Relaxed structures from a DFT study of the aqueous cleavage of the Si-N bond of Si(NH2)2(OH)-NHSiH3 (a cluster model of silicon nitride) by HF; 3 further explicit waters

They can include metastable forms and fragments. Learned potentials proposed many of the starting structures.

The reactants' complex (1 F, 16 H, 3 N, 4 O and 2 Si atoms, singlet), relaxed in B3LYP-D4 in a continuum of water:
26
pbc="F F F"
N 1.991 1.808 1.004
Si 0.623 0.815 0.92
N -0.05 1.236 -0.731
O 0.737 -0.801 0.89
N -0.483 1.187 2.153
Si -1.588 0.129 2.98
F 1.56 -2.003 -1.148
O -2.251 -0.45 -1.25
O -0.806 -2.63 -2.014
O 1.848 0.16 -2.559
H 2.613 1.923 0.206
H 2.493 1.926 1.882
H -0.917 0.684 -0.944
H 0.638 0.993 -1.484
H 1.097 -1.301 0.082
H -0.499 2.16 2.462
H -2.35 -0.7 2.015
H -0.895 -0.791 3.919
H -2.523 0.982 3.753
H -1.08 -3.441 -1.559
H -2.798 -0.192 -2.007
H -1.773 -1.27 -1.543
H 1.824 -0.709 -2.071
H 0.118 -2.442 -1.683
H -0.279 2.231 -0.833
H 2.749 0.496 -2.442

The products' complex (1 F, 16 H, 3 N, 4 O and 2 Si atoms, singlet), relaxed in B3LYP-D4 in a continuum of water:
26
pbc="F F F"
N 0.75 2.477 0.444
Si 1.274 0.567 0.433
N 1.648 -1.359 0.337
O 2.359 0.797 1.769
N -2.382 -0.807 0.084
Si -2.76 0.122 -1.335
F 0.178 0.359 -0.88
O -0.047 0.239 1.524
O 2.567 0.913 -0.695
O -0.754 -3 -0.516
H -0.156 2.62 -0.009
H 0.667 2.838 1.398
H 0.841 -1.907 -0.003
H 1.89 -1.729 1.259
H 3.257 1.009 1.481
H 1.428 3.068 -0.044
H -1.999 -0.349 -2.518
H -2.53 1.583 -1.184
H -4.205 -0.091 -1.617
H 2.438 -1.566 -0.279
H -1.413 -2.269 -0.348
H 0.23 0.233 2.449
H -1.613 -0.44 0.664
H 2.279 0.861 -1.616
H -3.178 -1.037 0.68
H -0.768 -3.13 -1.476

An intermediate (1 F, 16 H, 3 N, 4 O and 2 Si atoms, singlet), relaxed in B3LYP-D4 in a continuum of water:
26
pbc="F F F"
N -0.194 -2.906 -0.731
Si 0.249 -1.077 -0.153
N 0.799 0.734 0.362
O 1.844 -1.586 -0.205
N -0.679 -1.289 1.297
Si -1.001 -0.329 2.701
F -0.58 1.881 -2.353
O 1.991 1.999 -2.049
O -0.455 -0.556 -1.551
O -1.37 2.715 -0.033
H -1.2 -3.048 -0.861
H 0.133 -3.628 -0.081
H 0.012 1.402 0.448
H 1.404 1.146 -0.371
H 2.54 -0.96 0.04
H 2.271 2.917 -1.919
H 0.253 0.22 3.282
H -1.888 0.833 2.424
H -1.663 -1.202 3.699
H 1.337 0.78 1.233
H 1.014 2.046 -2.246
H -2.248 2.345 0.14
H -1.166 -2.183 1.358
H -0.497 0.405 -1.826
H -1.152 2.448 -0.97
H 0.245 -3.106 -1.635

An intermediate (1 F, 16 H, 3 N, 4 O and 2 Si atoms, singlet), relaxed in B3LYP-D4 in a continuum of water:
26
pbc="F F F"
N -0.34 0.604 1.803
Si -0.25 -0.779 0.792
N -0.547 -1.946 2.352
O 1.212 -1.568 0.588
N -1.625 -1.451 -0.026
Si -2.264 -1.02 -1.571
F 2.295 -0.248 -1.522
O 0.39 2.903 -0.477
O 0.07 0.304 -0.717
O 2.989 2.225 -0.967
H -0.276 1.557 1.459
H -0.628 0.573 2.776
H 0.178 -1.809 3.064
H -0.51 -2.938 2.095
H 1.787 -1.227 -0.131
H -2.158 -2.173 0.455
H -2.674 0.405 -1.675
H -1.347 -1.304 -2.706
H -3.484 -1.851 -1.767
H 0.015 3.432 -1.197
H -1.449 -1.794 2.815
H 1.355 2.808 -0.692
H 0.987 0.097 -1.17
H 0.046 1.303 -0.623
H 2.811 1.278 -1.219
H 3.421 2.62 -1.739

An intermediate (1 F, 16 H, 3 N, 4 O and 2 Si atoms, singlet), relaxed in B3LYP-D4 in a continuum of water:
26
pbc="F F F"
N 0.911 0.862 1.284
Si 0.532 -0.673 0.527
N 0.164 -1.409 2.377
O 1.688 -1.893 0.453
N -1.11 -1.047 0.101
Si -1.771 -1.122 -1.492
F 2.651 -1.007 -2.434
O 0.015 2.422 -1.759
O 0.91 -0.088 -1.102
O -1.213 2.574 0.698
H 1.603 1.433 0.799
H 1.107 0.896 2.283
H 1.003 -1.394 2.965
H -0.137 -2.387 2.334
H 2.217 -1.92 -0.358
H -1.744 -1.378 0.826
H -1.88 0.196 -2.167
H -1.019 -2.023 -2.405
H -3.149 -1.667 -1.356
H -0.508 2.587 -0.936
H -0.563 -0.898 2.886
H -0.649 2.316 -2.458
H 1.883 -0.57 -1.883
H 0.61 0.819 -1.363
H -0.488 1.963 1.018
H -1.065 3.411 1.163

An intermediate (1 F, 16 H, 3 N, 4 O and 2 Si atoms, singlet), relaxed in B3LYP-D4 in a continuum of water:
26
pbc="F F F"
N 0.875 -2.02 -0.315
Si 0.878 -0.038 -0.269
N 1 1.937 -0.405
O 2.121 -0.05 0.946
N -0.382 0.031 0.99
Si -0.194 0.089 2.686
F 2.083 -0.102 -1.524
O -2.148 2.03 -1.465
O -0.37 -0.027 -1.536
O -2.255 -1.982 -1.377
H -0.05 -2.395 -0.546
H 1.134 -2.4 0.598
H 1.285 2.343 0.489
H 0.1 2.359 -0.654
H 3.015 -0.08 0.58
H -2.589 1.955 -0.606
H 0.484 -1.101 3.277
H 0.558 1.277 3.186
H -1.553 0.154 3.297
H 1.681 2.245 -1.104
H -1.54 1.249 -1.502
H -2.716 -1.831 -0.539
H -1.345 0.049 0.664
H 0.007 -0.059 -2.427
H -1.613 -1.231 -1.447
H 1.535 -2.402 -0.998

An intermediate (1 F, 16 H, 3 N, 4 O and 2 Si atoms, singlet), relaxed in B3LYP-D4 in a continuum of water:
26
pbc="F F F"
N 2.449 0.607 0.251
Si 0.761 -0.183 0.896
N -0.886 -1.072 1.398
O 1.476 -0.447 2.441
N 0.055 -0.027 -0.955
Si 0.54 -1.246 -2.172
F 1.366 -1.707 0.386
O -2.619 -0.142 -0.555
O 0.163 1.368 1.29
O -2.213 2.304 0.118
H 2.398 1.145 -0.619
H 2.803 1.253 0.962
H -0.758 -2.084 1.478
H -1.674 -0.902 0.731
H 1.278 0.271 3.057
H -3.151 -0.406 -1.318
H -0.023 -0.802 -3.472
H -0.051 -2.547 -1.808
H 2.012 -1.3 -2.284
H -1.193 -0.741 2.316
H 0.25 0.918 -1.305
H -2.03 2.826 -0.676
H -1.019 -0.055 -0.897
H -2.463 1.37 -0.222
H -0.643 1.706 0.84
H 3.172 -0.106 0.116

An intermediate (1 F, 16 H, 3 N, 4 O and 2 Si atoms, singlet), relaxed in B3LYP-D4 in a continuum of water:
26
pbc="F F F"
N -0.735 0.581 1.983
Si -0.829 -0.473 0.317
N -0.557 -1.673 -1.227
O -2.425 -1.055 0.637
N 1.237 -0.004 0.104
Si 2.466 -1.029 0.904
F -0.215 -1.775 1.263
O -0.334 3.105 0.222
O -1.181 0.832 -0.616
O -0.128 0.846 -2.955
H -0.444 1.551 1.807
H -0.12 0.192 2.704
H -0.285 -1.151 -2.07
H 0.13 -2.417 -1.079
H -3.071 -0.483 0.202
H 0.54 3.235 -0.172
H 3.811 -0.48 0.598
H 2.364 -2.395 0.356
H 2.242 -0.978 2.362
H -1.442 -2.139 -1.444
H 1.327 0.974 0.402
H -0.837 0.975 -3.601
H 1.409 0.045 -0.906
H -0.666 2.207 -0.154
H -0.586 0.882 -2.034
H -1.67 0.628 2.396
